Relaxed structures: Fm-3m HfO2(110) on P41212 SiO2(100)

2 cells of HfO2(110) on 1 of SiO2(100), with [001] along [010]; the film is strained by −1.7% and −3.8% in the plane and +3.1% along its normal. The learned potential PET-MAD placed the film on the substrate, for up to three pairs of terminations. DFT then relaxed up to 6 Å on each side of the interface, with the rest of the substrate held and the rest of the film rigid, and the same atoms of each slab alone.

The interface (22 Hf, 76 O and 16 Si atoms), relaxed in r2SCAN+rVV10:
114
Lattice="4.9536 0 0 0 6.8552 0 0 0 53.76" pbc="T T F"
O 1.137 3.572 7.341
O 0.629 6.293 7.821
O 3.039 5.474 7.901
Si 1.492 4.84 8.104
Si 4.087 6.593 8.146
O 3.666 1.179 8.612
O 1.343 4.765 9.761
Si 3.437 1.758 10.137
O 1.906 2.177 10.334
O 4.392 3.012 10.421
Si 0.978 3.47 10.643
O 3.796 0.462 11.045
O 1.174 3.877 12.193
Si 3.989 0 12.588
O 0.569 6.405 12.798
O 3.046 5.591 12.927
Si 1.513 5.141 13.136
O 3.651 1.264 13.532
O 1.302 4.691 14.67
Si 3.441 1.714 15.065
O 1.908 2.164 15.275
O 4.385 2.978 15.403
Si 0.964 3.428 15.613
O 3.779 0.45 16.009
O 1.174 3.877 17.147
Si 3.989 0 17.542
O 0.569 6.405 17.752
O 3.046 5.591 17.88
Si 1.513 5.141 18.09
O 3.651 1.264 18.486
O 1.302 4.691 19.623
Si 3.441 1.714 20.019
O 1.908 2.164 20.229
O 4.385 2.978 20.357
Si 0.964 3.428 20.567
O 3.738 0.435 20.954
O 1.221 3.877 22.095
O 0.674 6.406 22.502
Si 4.074 6.821 22.455
O 3.126 5.576 22.886
Si 1.562 5.165 23.005
O 3.903 1.202 23.465
O 1.804 2.332 24.438
O 1.169 4.835 24.552
Si 3.293 1.817 24.808
O 4.287 3.046 25.282
Si 0.926 3.403 25.276
O 3.139 0.771 26.015
O 1.535 3.373 26.78
O 4.163 5.706 27.809
Hf 3.013 0.515 27.941
Hf 2.868 4.14 28.037
O 1.694 5.851 27.996
O 3.929 2.386 28.186
Hf 0.423 5.809 29.528
O 1.572 0.956 29.558
O 1.567 3.879 29.639
O 4.026 0.474 29.902
Hf 0.083 2.378 29.939
O 4.016 4.274 29.955
O 1.252 5.826 31.47
O 3.769 2.375 31.6
Hf 2.613 0.644 31.652
O 1.258 2.388 31.716
Hf 2.628 4.138 31.665
O 3.702 5.824 31.9
O 1.41 0.676 33.506
O 3.833 0.676 33.506
Hf 0.144 2.39 33.506
O 1.41 4.104 33.506
O 3.833 4.104 33.506
Hf 0.144 5.818 33.506
Hf 2.621 0.676 35.342
O 1.356 2.39 35.342
O 3.887 2.39 35.342
Hf 2.621 4.104 35.342
O 1.356 5.818 35.342
O 3.887 5.817 35.342
O 1.41 0.676 37.178
O 3.833 0.676 37.177
Hf 0.144 2.39 37.178
O 1.41 4.104 37.178
O 3.833 4.104 37.177
Hf 0.144 5.818 37.178
Hf 2.621 0.676 39.013
O 1.356 2.39 39.013
O 3.887 2.39 39.013
Hf 2.621 4.104 39.013
O 1.356 5.818 39.013
O 3.887 5.817 39.013
O 1.41 0.676 40.849
O 3.833 0.676 40.849
Hf 0.144 2.39 40.849
O 1.41 4.104 40.849
O 3.833 4.104 40.849
Hf 0.144 5.818 40.849
Hf 2.625 0.676 42.616
Hf 2.625 4.104 42.616
O 1.383 2.39 42.684
O 3.91 2.39 42.69
O 1.383 5.817 42.684
O 3.91 5.818 42.69
O 1.368 0.676 44.523
O 3.815 0.675 44.517
O 1.368 4.104 44.523
O 3.815 4.103 44.517
Hf 0.125 2.389 44.695
Hf 0.125 5.817 44.695
Hf 2.601 0.677 46.139
Hf 2.601 4.104 46.139
O 1.391 2.39 46.417
O 3.831 2.39 46.403
O 1.391 5.818 46.417
O 3.831 5.818 46.403

The strained slab of Fm-3m HfO2(110) alone (22 Hf and 44 O atoms), relaxed in r2SCAN+rVV10:
66
Lattice="4.9536 0 0 0 6.8552 0 0 0 33.6" pbc="T T F"
O 2.035 2.388 7.217
O 4.117 5.815 7.713
O 1.72 5.816 7.865
Hf 2.883 0.74 8.029
Hf 2.883 4.035 8.029
O 4.276 2.388 8.107
Hf 0.388 5.816 9.368
O 1.562 0.87 9.608
O 1.561 3.906 9.608
O 3.991 0.513 9.848
O 3.99 4.263 9.848
Hf 0.119 2.388 9.931
O 1.244 5.816 11.428
Hf 2.611 0.623 11.639
O 3.784 2.388 11.57
Hf 2.611 4.153 11.639
O 1.294 2.388 11.697
O 3.72 5.816 11.845
O 1.405 0.674 13.471
O 3.829 0.674 13.471
Hf 0.14 2.388 13.471
O 1.405 4.102 13.471
O 3.829 4.102 13.471
Hf 0.14 5.816 13.471
Hf 2.616 0.674 15.307
O 1.352 2.388 15.306
O 3.882 2.388 15.307
Hf 2.616 4.102 15.307
O 1.352 5.816 15.306
O 3.882 5.816 15.307
O 1.405 0.674 17.142
O 3.829 0.674 17.142
Hf 0.14 2.388 17.142
O 1.405 4.102 17.142
O 3.829 4.102 17.142
Hf 0.14 5.816 17.142
Hf 2.616 0.674 18.978
O 1.352 2.388 18.978
O 3.882 2.388 18.978
Hf 2.616 4.102 18.978
O 1.352 5.816 18.978
O 3.882 5.816 18.978
O 1.405 0.674 20.814
O 3.829 0.674 20.814
Hf 0.14 2.388 20.814
O 1.405 4.102 20.814
O 3.829 4.102 20.814
Hf 0.14 5.816 20.814
Hf 2.62 0.674 22.581
O 1.378 2.388 22.648
Hf 2.62 4.102 22.581
O 1.378 5.816 22.648
O 3.906 2.388 22.655
O 3.906 5.816 22.655
O 1.364 0.674 24.488
O 3.811 0.673 24.481
O 1.364 4.102 24.488
O 3.811 4.101 24.481
Hf 0.12 2.387 24.66
Hf 0.12 5.815 24.66
Hf 2.596 0.675 26.104
Hf 2.596 4.103 26.104
O 1.386 2.388 26.382
O 3.827 2.388 26.368
O 1.386 5.816 26.382
O 3.827 5.816 26.368

The interface (22 Hf, 76 O and 16 Si atoms), relaxed in r2SCAN+rVV10:
114
Lattice="4.9536 0 0 0 6.8552 0 0 0 56" pbc="T T F"
O 3.676 0.324 7.602
Si 3.956 0.175 9.079
O 0.573 6.581 9.549
O 3.128 5.717 9.862
O 3.649 1.395 10.149
Si 1.604 5.606 10.154
O 1.16 4.533 11.202
Si 3.381 1.703 11.687
O 1.815 2.079 11.922
O 4.274 2.967 12.168
Si 0.876 3.332 12.278
O 3.744 0.414 12.601
O 1.174 3.877 13.752
Si 3.989 0 14.148
O 0.569 6.405 14.358
O 3.046 5.591 14.486
Si 1.513 5.141 14.696
O 3.651 1.264 15.091
O 1.302 4.691 16.229
Si 3.441 1.714 16.624
O 1.908 2.164 16.835
O 4.385 2.978 16.963
Si 0.964 3.428 17.173
O 3.779 0.45 17.568
O 1.174 3.877 18.706
Si 3.989 0 19.101
O 0.569 6.405 19.311
O 3.046 5.591 19.439
Si 1.513 5.141 19.649
O 3.651 1.264 20.045
O 1.302 4.691 21.183
Si 3.441 1.714 21.578
O 1.908 2.164 21.788
O 4.385 2.978 21.916
Si 0.964 3.428 22.126
O 3.827 0.585 22.661
O 1.155 3.841 23.657
O 3.207 5.37 24.015
Si 4.089 6.72 24.08
O 0.717 6.394 24.205
Si 1.684 5.119 24.47
O 3.545 0.619 25.415
O 0.099 2.559 25.974
O 1.666 4.729 26.03
Si 3.888 1.639 26.627
Si 1.232 3.377 26.789
O 2.541 2.449 27.04
O 4.453 0.982 28.015
O 0.485 3.828 28.134
Hf 0.231 0.578 29.789
O 1.545 5.903 29.778
O 4.016 5.727 29.927
Hf 0.401 4.228 30.008
O 1.296 2.311 30.164
O 3.837 0.933 31.348
Hf 2.772 5.844 31.485
O 3.923 3.814 31.578
Hf 2.422 2.345 31.898
O 1.446 4.273 31.875
O 1.374 0.463 31.965
O 3.651 5.829 33.404
O 1.199 2.383 33.597
Hf 0.019 4.093 33.609
Hf 0.097 0.601 33.668
O 3.643 2.293 33.662
O 1.139 5.74 33.89
O 1.261 0.624 35.478
O 3.791 0.624 35.479
Hf 2.525 2.338 35.479
O 1.261 4.052 35.478
O 3.791 4.051 35.479
Hf 2.525 5.765 35.479
Hf 0.049 0.624 37.315
O 1.314 2.337 37.315
O 3.738 2.338 37.314
Hf 0.049 4.051 37.315
O 1.314 5.765 37.315
O 3.738 5.766 37.314
O 1.261 0.624 39.15
O 1.261 4.052 39.15
O 3.791 0.624 39.15
Hf 2.525 2.338 39.15
O 3.791 4.051 39.15
Hf 2.525 5.765 39.15
Hf 0.049 0.624 40.986
O 1.314 2.337 40.986
O 3.738 2.338 40.986
Hf 0.049 4.051 40.986
O 1.314 5.765 40.986
O 3.738 5.766 40.986
O 1.261 0.624 42.821
O 3.791 0.624 42.822
Hf 2.525 2.338 42.822
O 1.261 4.052 42.821
O 3.791 4.051 42.822
Hf 2.525 5.765 42.822
Hf 0.053 0.624 44.589
Hf 0.053 4.051 44.589
O 1.338 2.338 44.663
O 3.764 2.337 44.656
O 1.338 5.766 44.663
O 3.764 5.765 44.656
O 1.243 0.623 46.489
O 3.749 0.624 46.495
O 1.243 4.051 46.489
O 3.749 4.051 46.495
Hf 2.506 2.337 46.667
Hf 2.506 5.764 46.667
Hf 0.029 0.625 48.112
Hf 0.029 4.052 48.112
O 1.259 2.338 48.375
O 3.772 2.338 48.39
O 1.259 5.765 48.375
O 3.772 5.766 48.39
